Relaxed point defects in Cd3ZnTe4 (I-42m)

Each is one defect in a periodic cell, named by the atoms that it adds and removes. Nearby atoms may have rearranged, and its site needn't be the most stable one. Unless it was free, the lattice is the bulk crystal's, which may come from another functional.

As in place of one Te atom (AsCd18Te23Zn6, charge +1), relaxed in r2SCAN+rVV10:
48
Lattice="3.2043 -9.6129 -6.395 3.2043 9.6129 -6.395 9.6129 -3.2043 6.395" pbc="T T T"
Cd 6.522 -3.154 -9.674
Cd 9.366 -0.036 -9.608
Cd 6.352 2.934 -9.558
Te 5.443 -0.97 -8.185
As 7.363 0.934 -8.199
Te 11.196 -1.499 -8.035
Te 4.922 4.811 -8.014
Te 7.884 -4.819 -7.852
Zn 6.401 -6.429 -6.383
Cd 9.658 -3.177 -6.395
Cd 3.244 3.277 -6.357
Zn 6.662 0.255 -5.999
Te 14.284 -1.476 -5.073
Te 4.922 7.872 -5.072
Te 7.838 -7.962 -4.789
Te 11.32 -4.851 -4.837
Te 8.019 -1.549 -4.753
Te 11.29 1.433 -4.849
Te 7.85 4.855 -4.848
Te 4.885 -5.006 -4.736
Te 4.866 1.605 -4.742
Cd 9.581 -6.382 -3.268
Cd 12.87 -3.095 -3.284
Cd 6.373 -3.185 -3.197
Cd 12.812 3.177 -3.184
Cd 3.226 -0.01 -3.142
Cd 9.623 -0.012 -3.045
Cd 6.382 3.233 -3.04
Te 11.113 -8.087 -1.638
Te 8.114 -4.698 -1.561
Te 11.085 4.701 -1.583
Te 4.774 -1.668 -1.513
Te 11.235 -1.682 -1.475
Te 1.685 1.682 -1.529
Te 8.075 1.684 -1.442
Zn 9.536 -9.602 -0.174
Zn 3.241 -3.273 -0.137
Zn 9.626 -3.169 -0.029
Zn 9.62 3.222 0.035
Cd 6.379 0.023 0.093
Cd 12.481 -6.812 0.402
Cd 6.719 -6.111 0.368
Te 8.104 -1.69 1.534
Te 11.134 -4.695 1.553
Te 11.157 1.728 1.57
Cd 6.369 -3.188 3.168
Cd 9.665 -0.024 3.171
Cd 9.579 -3.235 6.316

As in place of one Te atom (AsCd48Te63Zn16, charge -1), relaxed in r2SCAN+rVV10:
128
Lattice="0 -12.8172 -12.7899 -12.8172 0 -12.7899 12.8172 0 -12.7899" pbc="T T T"
Cd -0.003 -12.814 -38.319
Cd -3.166 -12.814 -35.174
Cd 3.04 -12.685 -35.015
Cd 0.132 -9.771 -35.012
As 1.511 -11.305 -33.49
Zn 0.132 -12.685 -32.111
Cd 3.049 -9.765 -32.115
Cd -3.163 -9.604 -31.966
Zn -0.005 -6.434 -31.976
Te -1.492 -11.312 -30.471
Te 4.87 -11.271 -30.47
Te 1.545 -7.944 -30.47
Cd -9.616 -12.811 -28.761
Cd -3.181 -12.792 -28.798
Cd -0.002 -9.604 -28.816
Cd 6.395 -9.629 -28.792
Cd 3.187 -6.421 -28.791
Cd -0.007 -3.207 -28.77
Te -4.731 -11.144 -27.112
Te 1.68 -11.135 -27.133
Te 8.088 -11.131 -27.111
Te -1.674 -8.087 -27.116
Te 4.732 -8.085 -27.118
Te 1.684 -4.728 -27.112
Cd 0.004 -12.811 -25.586
Zn -3.209 -9.606 -25.589
Zn 3.202 -9.614 -25.595
Zn 9.628 -9.626 -25.569
Cd -6.411 -6.409 -25.569
Cd -0.006 -6.401 -25.575
Cd 6.406 -6.409 -25.569
Zn 3.189 -3.187 -25.569
Cd -6.43 -12.796 -25.549
Zn -9.609 -9.607 -25.541
Te -1.686 -11.131 -24.054
Te 4.727 -11.128 -24.053
Te 1.687 -8.09 -24.054
Te 8.098 -8.09 -24.052
Te 4.725 -4.716 -24.052
Te -8.128 -11.164 -24.013
Te 11.158 -11.102 -24.019
Te -4.73 -8.098 -24.043
Te -1.683 -4.718 -24.044
Te 1.708 -1.658 -24.021
Cd -3.215 -12.812 -22.38
Cd -6.452 -9.611 -22.38
Cd -0.002 -9.608 -22.383
Cd 6.419 -9.614 -22.378
Cd -9.615 -6.445 -22.384
Cd -3.21 -6.403 -22.386
Cd 3.202 -6.396 -22.379
Cd 9.63 -6.421 -22.368
Cd -6.403 -3.207 -22.384
Cd -0.002 -3.164 -22.381
Cd 6.393 -3.185 -22.366
Te -4.896 -11.291 -20.717
Te 1.526 -11.29 -20.717
Te 7.951 -11.287 -20.717
Te -7.972 -7.966 -20.691
Te 11.318 -7.95 -20.747
Te -1.526 -7.929 -20.716
Te 4.886 -7.929 -20.719
Te -4.887 -4.885 -20.71
Te 1.528 -4.865 -20.717
Te 7.934 -4.882 -20.725
Te -1.504 -1.5 -20.704
Te 4.863 -1.497 -20.746
Zn 6.419 -12.812 -19.192
Cd -3.214 -9.613 -19.18
Cd 3.208 -9.608 -19.173
Zn -6.431 -6.428 -19.207
Zn 0.005 -6.398 -19.192
Zn 6.414 -6.403 -19.185
Cd -9.616 -3.212 -19.18
Cd -3.186 -3.184 -19.199
Cd 3.213 -3.162 -19.176
Cd 9.609 -3.207 -19.17
Zn 6.381 -0.002 -19.186
Te -1.521 -11.295 -17.652
Te 4.891 -11.299 -17.651
Te -4.895 -7.923 -17.655
Te 1.518 -7.925 -17.651
Te 7.932 -7.931 -17.658
Te -7.925 -4.891 -17.655
Te -1.52 -4.884 -17.655
Te 4.886 -4.885 -17.658
Te 11.301 -4.888 -17.657
Te -4.884 -1.518 -17.654
Te 1.504 -1.491 -17.681
Te 7.928 -1.515 -17.658
Cd 0.004 -9.615 -15.973
Cd 6.411 -9.604 -15.98
Cd -3.203 -6.41 -15.988
Cd 3.212 -6.404 -15.979
Cd 9.615 -6.408 -15.988
Cd -6.411 -3.2 -15.989
Cd 0.02 -3.182 -16.007
Cd 6.408 -3.2 -15.99
Cd 3.212 0.001 -16.025
Cd 9.608 -0.004 -15.979
Te 1.683 -11.132 -14.302
Te -1.682 -8.084 -14.318
Te 4.726 -8.09 -14.315
Te -4.729 -4.728 -14.324
Te 1.671 -4.73 -14.32
Te 8.086 -4.729 -14.323
Te -8.085 -1.68 -14.317
Te -1.678 -1.677 -14.332
Te 4.729 -1.673 -14.327
Te 11.142 -1.673 -14.315
Cd 0.017 -6.429 -12.759
Zn -3.201 -3.199 -12.796
Zn 3.21 -3.206 -12.799
Zn 9.613 -3.202 -12.793
Cd 6.415 -0.003 -12.786
Te -1.686 -4.725 -11.263
Te 4.72 -4.726 -11.254
Te -4.728 -1.685 -11.264
Te 1.684 -1.685 -11.264
Te 8.098 -1.68 -11.255
Te 1.651 -8.126 -11.224
Cd 0.002 -3.212 -9.589
Cd 3.208 0 -9.595
Te 1.523 -4.894 -7.927
Te -1.528 -1.526 -7.93
Te 4.886 -1.524 -7.927
Zn -0.002 -0.001 -6.397
Te 1.521 -1.519 -4.861

As in place of one Te atom (AsCd48Te63Zn16, atomic moments summing to 0.7 μB), relaxed in r2SCAN+rVV10:
128
Lattice="0 -12.8172 -12.7899 -12.8172 0 -12.7899 12.8172 0 -12.7899" pbc="T T T"
Cd -3.174 -12.816 -35.167
Cd 3.045 -12.681 -35.037
Cd 0.138 -9.772 -35.039
As 1.507 -11.31 -33.506
Zn 0.137 -12.678 -32.093
Cd 3.052 -9.765 -32.093
Cd -3.168 -9.602 -31.97
Zn -0.011 -6.439 -31.98
Te -1.498 -11.312 -30.469
Te 4.865 -11.276 -30.47
Te 1.541 -7.95 -30.472
Cd -9.616 -12.814 -28.767
Cd -3.185 -12.799 -28.788
Cd -0.005 -9.607 -28.804
Cd 6.395 -9.627 -28.784
Cd 3.192 -6.421 -28.782
Te -4.732 -11.142 -27.112
Te 1.679 -11.138 -27.129
Te 8.09 -11.134 -27.111
Te -1.679 -8.087 -27.115
Te 4.73 -8.087 -27.114
Te 1.681 -4.726 -27.111
Cd -6.422 -12.805 -25.553
Cd 0.001 -12.814 -25.58
Zn -9.608 -9.61 -25.559
Zn -3.207 -9.61 -25.586
Zn 3.2 -9.617 -25.589
Zn 9.625 -9.622 -25.568
Cd -6.411 -6.41 -25.573
Cd -0.004 -6.406 -25.573
Cd 6.407 -6.41 -25.562
Zn 3.195 -3.191 -25.568
Cd -0.006 -0.001 -25.546
Te -1.687 -11.134 -24.052
Te 4.726 -11.131 -24.051
Te 1.686 -8.092 -24.051
Te -8.124 -11.16 -24.025
Te 11.157 -11.113 -24.024
Te -4.732 -8.099 -24.046
Te 8.099 -8.092 -24.048
Te -1.684 -4.72 -24.045
Te 4.725 -4.718 -24.048
Te 1.701 -1.659 -24.025
Cd -3.213 -12.816 -22.378
Cd -6.443 -9.615 -22.377
Cd -0.001 -9.612 -22.381
Cd 6.415 -9.613 -22.376
Cd -9.616 -6.437 -22.379
Cd -3.208 -6.409 -22.384
Cd 3.203 -6.401 -22.378
Cd 9.634 -6.427 -22.357
Cd 0 -3.174 -22.376
Cd 6.39 -3.183 -22.355
Te 11.325 -7.962 -20.755
Te 4.854 -1.494 -20.752
Te -4.9 -11.299 -20.715
Te 1.525 -11.292 -20.717
Te 7.946 -11.289 -20.716
Te -7.979 -7.975 -20.693
Te -1.527 -7.934 -20.716
Te 4.885 -7.931 -20.718
Te -4.888 -4.888 -20.712
Te 1.528 -4.871 -20.716
Te 7.934 -4.884 -20.726
Te -1.489 -1.487 -20.706
Zn 6.413 -12.812 -19.191
Cd -3.213 -9.62 -19.182
Cd 3.207 -9.61 -19.176
Zn -6.433 -6.431 -19.199
Zn 0.005 -6.404 -19.191
Zn 6.413 -6.404 -19.187
Cd -3.186 -3.186 -19.189
Cd 3.214 -3.167 -19.18
Cd 9.607 -3.209 -19.174
Zn 6.375 -0.01 -19.188
Te -1.521 -11.298 -17.654
Te 4.89 -11.298 -17.653
Te -4.894 -7.93 -17.657
Te 1.52 -7.927 -17.653
Te 7.932 -7.932 -17.662
Te -7.931 -4.891 -17.657
Te -1.519 -4.887 -17.655
Te 4.886 -4.885 -17.662
Te 11.298 -4.892 -17.662
Te -4.886 -1.519 -17.655
Te 1.506 -1.498 -17.679
Te 7.925 -1.519 -17.661
Cd 0.002 -9.615 -15.979
Cd 6.412 -9.606 -15.985
Cd -3.204 -6.411 -15.982
Cd 3.21 -6.404 -15.984
Cd 9.613 -6.409 -15.99
Cd -6.411 -3.202 -15.983
Cd 0.017 -3.186 -15.998
Cd 6.407 -3.203 -15.992
Cd 12.81 -3.209 -15.986
Cd 3.207 -0.006 -16.013
Cd 9.606 -0.005 -15.985
Te 1.68 -11.135 -14.31
Te -1.68 -8.088 -14.319
Te 4.728 -8.089 -14.322
Te -4.73 -4.73 -14.321
Te 1.674 -4.732 -14.321
Te 8.086 -4.73 -14.325
Te -8.088 -1.68 -14.319
Te -1.68 -1.681 -14.328
Te 4.729 -1.679 -14.325
Te 11.137 -1.679 -14.322
Cd 0.011 -6.424 -12.761
Zn -3.203 -3.202 -12.788
Zn 3.206 -3.206 -12.795
Zn 9.612 -3.204 -12.793
Cd 6.41 -0.003 -12.784
Te -1.687 -4.729 -11.259
Te 4.72 -4.73 -11.256
Te -4.73 -1.688 -11.259
Te 1.682 -1.686 -11.263
Te 8.097 -1.682 -11.256
Te 1.661 -8.124 -11.236
Cd -0.001 -3.21 -9.588
Cd 6.408 -3.205 -9.592
Cd 3.204 0 -9.593
Te 1.517 -4.897 -7.927
Te -1.529 -1.527 -7.929
Te 4.883 -1.525 -7.926
Cd 3.196 -3.21 -6.392
Zn -0.003 -0.002 -6.399
Te 1.519 -1.52 -4.863
